Relaxed surfaces of Er2FeCo2 (Cmce)

Miller indices refer to the conventional cell with roughly a = 5.4 Å, b = 9.2 Å, c = 7.0 Å. A slab's termination, or an adsorbate's site, needn't be the most stable one. Unless it was free, the lattice is the bulk crystal's, which may come from another functional.

A (010) slab (16 Co, 16 Er and 8 Fe atoms), relaxed in r2SCAN:
40
Lattice="5.3365 0 0 0 7.0319 0 0 0 32.1857" pbc="T T F"
Er 2.668 4.052 7.718
Er 0 6.496 7.718
Co 1.334 1.758 8.552
Co 4.002 1.758 8.552
Fe 0 3.546 9.175
Fe 2.668 7.002 9.175
Co 1.334 5.274 9.819
Co 4.002 5.274 9.819
Er 0 0.681 10.721
Er 2.668 2.835 10.721
Er 0 4.203 12.256
Er 2.668 6.345 12.256
Co 1.334 1.758 13.046
Co 4.002 1.758 13.046
Fe 2.668 3.525 13.78
Fe 0 7.023 13.78
Co 1.334 5.274 14.536
Co 4.002 5.274 14.536
Er 2.668 0.672 15.313
Er 0 2.844 15.313
Er 2.668 4.188 16.873
Er 0 6.36 16.873
Co 1.334 1.758 17.65
Co 4.002 1.758 17.65
Fe 2.668 0.009 18.406
Fe 0 3.507 18.406
Co 1.334 5.274 19.14
Co 4.002 5.274 19.14
Er 0 0.687 19.93
Er 2.668 2.829 19.93
Er 0 4.196 21.465
Er 2.668 6.351 21.465
Co 1.334 1.758 22.367
Co 4.002 1.758 22.367
Fe 0 0.03 23.011
Fe 2.668 3.486 23.011
Co 1.334 5.274 23.633
Co 4.002 5.274 23.633
Er 2.668 0.537 24.467
Er 0 2.979 24.467

A (021) slab (24 Co, 24 Er and 12 Fe atoms), relaxed in r2SCAN:
60
Lattice="5.3365 0 0 0 16.8234 0 0 0 26.8569" pbc="T T F"
Fe 2.668 14.081 7.786
Er 2.668 0.256 7.88
Er 0 8.759 8.045
Er 0 12.547 8.449
Er 2.668 4.329 8.574
Co 1.21 15.066 9.185
Co 4.127 15.066 9.185
Co 1.182 6.577 9.359
Co 4.155 6.577 9.359
Fe 0 0.239 9.583
Co 1.488 2.048 9.725
Co 3.849 2.048 9.725
Fe 2.668 8.36 9.655
Co 1.475 10.408 9.654
Co 3.861 10.408 9.654
Er 2.668 12.911 10.535
Er 0 4.345 10.64
Er 2.668 16.638 11.098
Fe 0 11.375 11.201
Er 0 8.251 11.265
Fe 2.668 3.102 11.554
Er 2.668 6.162 11.747
Er 0 14.629 11.771
Er 2.668 10.071 12.296
Er 0 1.495 12.367
Co 1.155 12.335 13.086
Co 4.182 12.335 13.086
Co 1.18 3.986 13.184
Co 4.157 3.986 13.184
Fe 2.668 14.122 13.361
Fe 0 6.046 13.497
Co 1.488 16.183 13.673
Co 3.848 16.183 13.673
Co 1.513 7.833 13.77
Co 3.824 7.833 13.77
Er 2.668 1.851 14.49
Er 0 10.096 14.559
Er 2.668 5.542 15.084
Er 0 14.007 15.109
Fe 0 0.243 15.303
Er 2.668 11.917 15.591
Fe 2.668 8.794 15.654
Er 0 3.532 15.758
Er 2.668 15.824 16.217
Er 0 7.257 16.322
Co 1.181 1.297 17.133
Co 4.156 1.297 17.133
Co 1.193 9.759 17.202
Co 4.144 9.759 17.202
Fe 0 11.807 17.202
Fe 2.668 3.106 17.274
Co 1.486 13.591 17.497
Co 3.85 13.591 17.497
Co 1.459 5.103 17.671
Co 3.878 5.103 17.671
Er 0 15.84 18.283
Er 2.668 7.621 18.407
Er 2.668 11.408 18.811
Er 0 3.089 18.976
Fe 0 6.086 19.071

A (130) slab (32 Co, 32 Er and 16 Fe atoms), relaxed in r2SCAN:
80
Lattice="7.0319 0 0 0 18.4809 0 0 0 24.6409" pbc="T T F"
Co 1.81 0.438 7.687
Er 2.885 5.315 7.699
Er 4.304 8.638 7.66
Co 1.81 9.679 7.687
Er 2.885 14.555 7.699
Er 4.304 17.878 7.66
Co 5.121 3.602 7.833
Co 5.121 12.842 7.833
Fe 3.365 2.158 7.926
Fe 3.365 11.399 7.926
Er 0.599 2.845 8.849
Co 1.82 7.619 8.844
Er 0.599 12.085 8.849
Co 1.82 16.86 8.844
Er 6.417 6.101 8.91
Er 6.417 15.341 8.91
Fe 0.013 9.124 9.128
Fe 0.013 18.364 9.128
Co 5.237 1.373 9.156
Co 5.237 10.614 9.156
Co 1.74 5.121 10.2
Fe 3.454 6.804 10.191
Co 1.74 14.361 10.2
Fe 3.454 16.044 10.191
Er 2.765 0.669 10.331
Er 4.294 3.794 10.325
Er 2.765 9.91 10.331
Er 4.294 13.035 10.325
Co 5.282 8.376 10.387
Co 5.282 17.617 10.387
Co 1.747 3.152 11.472
Co 5.314 6.311 11.544
Co 1.747 12.393 11.472
Co 5.314 15.552 11.544
Er 0.768 7.586 11.583
Er 0.768 16.826 11.583
Er 6.474 1.525 11.741
Fe 6.914 4.61 11.661
Er 6.474 10.766 11.741
Fe 6.914 13.85 11.661
Er 2.958 5.409 12.9
Er 2.958 14.649 12.9
Fe 3.398 2.324 12.98
Fe 3.398 11.565 12.98
Co 1.798 0.623 13.097
Er 4.284 8.589 13.058
Co 1.798 9.863 13.097
Er 4.284 17.829 13.058
Co 5.263 3.782 13.168
Co 5.263 13.022 13.168
Er 0.778 3.14 14.316
Er 6.281 6.265 14.31
Co 1.766 7.798 14.254
Er 0.778 12.381 14.316
Er 6.281 15.506 14.31
Co 1.766 17.039 14.254
Co 5.256 1.814 14.441
Co 5.256 11.054 14.441
Fe 6.97 0.13 14.45
Fe 6.97 9.371 14.45
Co 1.721 5.561 15.485
Fe 3.529 7.051 15.513
Co 1.721 14.801 15.485
Fe 3.529 16.292 15.513
Er 2.901 0.834 15.731
Er 2.901 10.074 15.731
Er 4.115 4.09 15.792
Co 5.336 8.555 15.797
Er 4.115 13.33 15.792
Co 5.336 17.796 15.797
Fe 6.881 4.776 16.715
Fe 6.881 14.016 16.715
Co 1.605 3.333 16.808
Co 1.605 12.573 16.808
Er 6.401 1.619 16.942
Er 6.401 10.86 16.942
Co 5.326 6.496 16.954
Er 0.788 7.537 16.981
Co 5.326 15.736 16.954
Er 0.788 16.777 16.981
